Relaxed crystal structures

ErSc(BO3)2 (R-3), relaxed in r2SCAN:
{"group": "R-3", "cell": {"a": 4.848, "c": 15.815}, "sites": [["Er", "3a", 0, 0, 0], ["Sc", "3b", 0, 0, 0.5], ["B", "6c", 0, 0, 0.2459], ["O", "18f", 0.0156, 0.2916, 0.247]]}
